Relaxed structures from a DFT study of HCOOH adsorbed on bare monoclinic WO3(001)

They can include metastable forms and reference structures, such as a clean host or a free molecule. Learned potentials proposed many of the starting structures, and made any amorphous part.

A slab (CH2O98W32), relaxed in r2SCAN+rVV10 with the first 64 atoms held:
133
Lattice="10.4162 0 0 -0.0416 10.4161 0 0 0 33" pbc="T T F"
O 4.424 1.112 5
O 9.318 1.441 5.007
O 9.612 6.32 5
O 4.089 6.649 5.007
W 4.149 1.048 6.661
W 9.277 1.123 6.662
O 8.126 4.812 6.746
O 2.88 4.854 6.699
W 4.048 6.331 6.662
W 9.336 6.256 6.661
O 2.897 10.02 6.746
O 8.067 10.062 6.699
O 2.665 2.281 6.782
O 5.561 5.127 6.781
O 7.852 7.489 6.782
O 0.332 10.335 6.781
O 7.856 2.3 7.171
O 0.109 2.528 7.24
O 5.28 2.561 7.194
O 0.368 5.108 7.168
O 2.628 7.508 7.171
O 5.297 7.737 7.24
O 0.051 7.769 7.194
O 5.555 10.316 7.168
W 1.564 3.659 7.407
W 6.673 3.763 7.408
W 6.751 8.867 7.407
W 1.444 8.971 7.408
O 9.296 0.739 8.964
O 3.805 1.02 8.976
O 4.067 5.947 8.964
O 8.992 6.228 8.976
O 1.916 3.687 9.095
O 6.723 4.072 9.104
O 7.103 8.895 9.095
O 1.494 9.28 9.104
W 4.215 0.994 10.665
W 9.344 1.102 10.664
O 0.459 2.131 10.727
O 5.624 2.179 10.667
O 8.207 2.538 10.728
O 0.05 4.708 10.725
W 9.402 6.202 10.665
W 4.115 6.31 10.664
O 5.646 7.339 10.727
O 0.395 7.387 10.667
O 2.978 7.746 10.728
O 5.237 9.916 10.725
O 3.039 2.491 11.233
O 5.211 4.751 11.222
O 2.626 5.152 11.223
O 8.226 7.699 11.233
O -0.018 9.959 11.222
O 7.813 10.36 11.223
W 1.601 3.622 11.293
W 6.707 3.693 11.293
O 7.883 5.107 11.284
W 6.788 8.83 11.293
W 1.478 8.902 11.293
O 2.654 10.315 11.284
O 4.554 1.029 12.857
O 9.432 1.367 12.868
O 9.741 6.237 12.857
O 4.203 6.575 12.868
O 6.738 3.252 12.977
O 1.201 3.594 12.988
O 1.505 8.462 12.977
O 6.384 8.804 12.987
W 4.142 0.991 14.548
O 3.065 4.716 14.543
W 4.234 6.129 14.547
W 9.33 6.205 14.548
W 9.463 0.925 14.562
O 2.717 2.134 14.604
O 8.318 4.678 14.613
O 5.741 5.086 14.608
O 7.903 7.347 14.593
O 3.088 9.878 14.605
O 8.244 9.936 14.565
O 0.508 10.294 14.638
O 7.969 2.098 15.121
O 5.292 2.492 15.12
O 0.483 5.133 15.115
O 2.732 7.283 15.104
O 0.061 7.704 15.125
O 5.664 10.336 15.123
O 0.138 2.451 15.185
W 6.814 3.517 15.174
W 1.536 3.635 15.171
O 5.308 7.653 15.17
W 1.593 8.716 15.178
W 6.716 8.833 15.17
O 3.815 0.934 16.733
O 4.229 5.741 16.735
O 9.008 6.155 16.732
O 9.446 0.576 16.759
O 1.975 3.635 16.86
O 6.849 3.911 16.87
O 7.121 8.778 16.858
O 1.681 9.067 16.879
W 4.182 0.963 18.418
W 4.288 6.034 18.435
W 9.367 6.185 18.419
W 9.53 0.859 18.473
O 0.536 2.073 18.49
O 8.317 2.37 18.545
O 5.65 2.069 18.578
O 0.139 4.704 18.639
O 0.43 7.269 18.595
O 5.304 9.901 18.649
O 5.668 7.24 18.656
O 3.104 7.512 18.7
O 3.099 2.349 19.049
O 8.285 7.561 19.049
O 0.161 9.861 18.973
O 7.951 10.228 18.991
W 6.931 3.475 19.126
W 1.589 3.566 19.105
O 5.37 4.668 19.072
O 2.8 5.011 19.092
O 8.052 4.991 19.143
W 6.782 8.793 19.147
W 1.69 8.688 19.167
O 2.821 10.189 19.154
O 9.582 1.285 20.652
O 6.939 3.099 20.781
O 1.259 3.455 20.782
O 1.598 8.395 20.828
O 6.539 8.764 20.821
C 9.186 1.669 21.747
H 0.141 2.934 21.912
H 8.306 1.247 22.239
O 9.786 2.582 22.442

A slab (CH2O98W32), relaxed in r2SCAN+rVV10 with the first 64 atoms held:
133
Lattice="10.4162 0 0 -0.0416 10.4161 0 0 0 33" pbc="T T F"
O 4.424 1.112 5
O 9.318 1.441 5.007
O 9.612 6.32 5
O 4.089 6.649 5.007
W 4.149 1.048 6.661
W 9.277 1.123 6.662
O 8.126 4.812 6.746
O 2.88 4.854 6.699
W 4.048 6.331 6.662
W 9.336 6.256 6.661
O 2.897 10.02 6.746
O 8.067 10.062 6.699
O 2.665 2.281 6.782
O 5.561 5.127 6.781
O 7.852 7.489 6.782
O 0.332 10.335 6.781
O 7.856 2.3 7.171
O 0.109 2.528 7.24
O 5.28 2.561 7.194
O 0.368 5.108 7.168
O 2.628 7.508 7.171
O 5.297 7.737 7.24
O 0.051 7.769 7.194
O 5.555 10.316 7.168
W 1.564 3.659 7.407
W 6.673 3.763 7.408
W 6.751 8.867 7.407
W 1.444 8.971 7.408
O 9.296 0.739 8.964
O 3.805 1.02 8.976
O 4.067 5.947 8.964
O 8.992 6.228 8.976
O 1.916 3.687 9.095
O 6.723 4.072 9.104
O 7.103 8.895 9.095
O 1.494 9.28 9.104
W 4.215 0.994 10.665
W 9.344 1.102 10.664
O 0.459 2.131 10.727
O 5.624 2.179 10.667
O 8.207 2.538 10.728
O 0.05 4.708 10.725
W 9.402 6.202 10.665
W 4.115 6.31 10.664
O 5.646 7.339 10.727
O 0.395 7.387 10.667
O 2.978 7.746 10.728
O 5.237 9.916 10.725
O 3.039 2.491 11.233
O 5.211 4.751 11.222
O 2.626 5.152 11.223
O 8.226 7.699 11.233
O -0.018 9.959 11.222
O 7.813 10.36 11.223
W 1.601 3.622 11.293
W 6.707 3.693 11.293
O 7.883 5.107 11.284
W 6.788 8.83 11.293
W 1.478 8.902 11.293
O 2.654 10.315 11.284
O 4.554 1.029 12.857
O 9.432 1.367 12.868
O 9.741 6.237 12.857
O 4.203 6.575 12.868
O 6.742 3.251 12.977
O 1.203 3.587 12.988
O 1.515 8.457 12.975
O 6.388 8.797 12.988
W 9.471 0.913 14.547
O 3.065 4.718 14.549
W 4.24 6.123 14.548
W 9.339 6.198 14.548
O 8.256 9.922 14.547
W 4.158 0.988 14.562
O 2.732 2.134 14.628
O 8.328 4.667 14.603
O 5.746 5.082 14.613
O 7.904 7.333 14.599
O 3.098 9.88 14.625
O 0.521 10.291 14.606
O 7.976 2.082 15.121
O 5.309 2.494 15.129
O 0.485 5.128 15.106
O 2.741 7.288 15.115
O 0.062 7.701 15.108
O 5.684 10.331 15.118
O 0.137 2.439 15.18
W 6.834 3.511 15.174
W 1.536 3.624 15.176
O 5.319 7.649 15.183
W 1.595 8.714 15.17
W 6.729 8.824 15.172
O 9.474 0.522 16.721
O 4.227 5.732 16.724
O 9.021 6.142 16.743
O 3.877 0.933 16.77
O 1.931 3.631 16.869
O 6.91 3.912 16.871
O 7.171 8.786 16.856
O 1.623 9.071 16.871
W 9.526 0.836 18.416
O 5.702 2.116 18.445
W 4.283 6.046 18.419
W 9.367 6.177 18.434
W 4.22 0.984 18.474
O 0.488 2.043 18.641
O 8.346 2.33 18.637
O 5.676 7.238 18.643
O 0.418 7.279 18.605
O 3.099 7.519 18.643
O 5.364 9.888 18.551
O 0.134 4.711 18.696
O 3.09 2.38 18.977
O 5.375 4.669 19.042
O 2.799 10.172 19.047
W 6.911 3.473 19.104
O 2.809 5.034 19.109
O 8.044 4.974 19.145
O 8.277 7.55 19.072
W 1.688 8.694 19.149
W 6.781 8.799 19.132
O 0.135 9.881 19.06
O 7.995 10.242 19.079
W 1.604 3.585 19.166
O 4.667 0.987 20.653
O 6.831 3.095 20.772
O 1.356 3.478 20.834
O 1.68 8.404 20.816
O 6.453 8.787 20.797
C 5.029 0.627 21.766
H 6.32 1.977 21.901
H 4.537 10.195 22.287
O 5.952 1.227 22.449

A slab (CH2O98W32), relaxed in r2SCAN+rVV10 with the first 64 atoms held:
133
Lattice="10.4162 0 0 -0.0416 10.4161 0 0 0 33" pbc="T T F"
O 4.424 1.112 5
O 9.318 1.441 5.007
O 9.612 6.32 5
O 4.089 6.649 5.007
W 4.149 1.048 6.661
W 9.277 1.123 6.662
O 8.126 4.812 6.746
O 2.88 4.854 6.699
W 4.048 6.331 6.662
W 9.336 6.256 6.661
O 2.897 10.02 6.746
O 8.067 10.062 6.699
O 2.665 2.281 6.782
O 5.561 5.127 6.781
O 7.852 7.489 6.782
O 0.332 10.335 6.781
O 7.856 2.3 7.171
O 0.109 2.528 7.24
O 5.28 2.561 7.194
O 0.368 5.108 7.168
O 2.628 7.508 7.171
O 5.297 7.737 7.24
O 0.051 7.769 7.194
O 5.555 10.316 7.168
W 1.564 3.659 7.407
W 6.673 3.763 7.408
W 6.751 8.867 7.407
W 1.444 8.971 7.408
O 9.296 0.739 8.964
O 3.805 1.02 8.976
O 4.067 5.947 8.964
O 8.992 6.228 8.976
O 1.916 3.687 9.095
O 6.723 4.072 9.104
O 7.103 8.895 9.095
O 1.494 9.28 9.104
W 4.215 0.994 10.665
W 9.344 1.102 10.664
O 0.459 2.131 10.727
O 5.624 2.179 10.667
O 8.207 2.538 10.728
O 0.05 4.708 10.725
W 9.402 6.202 10.665
W 4.115 6.31 10.664
O 5.646 7.339 10.727
O 0.395 7.387 10.667
O 2.978 7.746 10.728
O 5.237 9.916 10.725
O 3.039 2.491 11.233
O 5.211 4.751 11.222
O 2.626 5.152 11.223
O 8.226 7.699 11.233
O -0.018 9.959 11.222
O 7.813 10.36 11.223
W 1.601 3.622 11.293
W 6.707 3.693 11.293
O 7.883 5.107 11.284
W 6.788 8.83 11.293
W 1.478 8.902 11.293
O 2.654 10.315 11.284
O 4.554 1.029 12.857
O 9.432 1.367 12.868
O 9.741 6.237 12.857
O 4.203 6.575 12.868
O 6.745 3.25 12.976
O 1.2 3.592 12.988
O 1.514 8.46 12.976
O 6.388 8.796 12.987
W 9.468 0.914 14.548
W 4.151 0.994 14.548
W 4.242 6.122 14.547
O 8.251 9.926 14.547
O 2.714 2.126 14.593
O 3.069 4.714 14.55
O 8.327 4.675 14.632
O 5.75 5.083 14.608
W 9.344 6.202 14.562
O 7.916 7.344 14.624
O 3.098 9.877 14.607
O 0.516 10.29 14.616
O 7.969 2.081 15.116
O 5.29 2.495 15.108
O 0.495 5.123 15.124
O 2.747 7.288 15.119
O 0.079 7.702 15.123
O 5.67 10.339 15.106
O 0.131 2.442 15.181
W 6.825 3.508 15.173
W 1.539 3.617 15.168
O 5.323 7.649 15.179
W 1.607 8.72 15.176
W 6.721 8.836 15.174
O 9.453 0.525 16.724
O 3.829 0.94 16.744
O 4.248 5.739 16.721
O 9.062 6.161 16.772
O 1.984 3.565 16.854
O 6.852 3.864 16.875
O 7.118 8.846 16.866
O 1.678 9.108 16.872
W 9.513 0.83 18.421
W 4.166 0.978 18.436
W 4.303 6.048 18.418
O 0.17 4.658 18.502
W 9.393 6.201 18.479
O 0.478 7.298 18.493
O 0.493 2.02 18.648
O 5.645 2.074 18.611
O 8.335 2.318 18.649
O 5.683 7.256 18.627
O 3.127 7.532 18.678
O 5.317 9.925 18.697
O 2.799 5.026 19.045
O 8.277 7.606 18.964
O 0.137 9.869 19.039
O 3.083 2.349 19.062
W 1.575 3.602 19.096
O 5.367 4.681 19.068
O 8.032 4.971 19.059
W 1.685 8.677 19.14
O 7.989 10.253 19.11
W 6.92 3.479 19.152
W 6.781 8.804 19.16
O 2.816 10.187 19.153
O 9.852 6.099 20.653
O 6.903 3.188 20.817
O 1.264 3.617 20.782
O 1.586 8.329 20.797
O 6.543 8.683 20.829
C 10.255 6.354 21.781
H 0.85 4.774 21.91
H 9.97 7.262 22.317
O 0.611 5.57 22.465
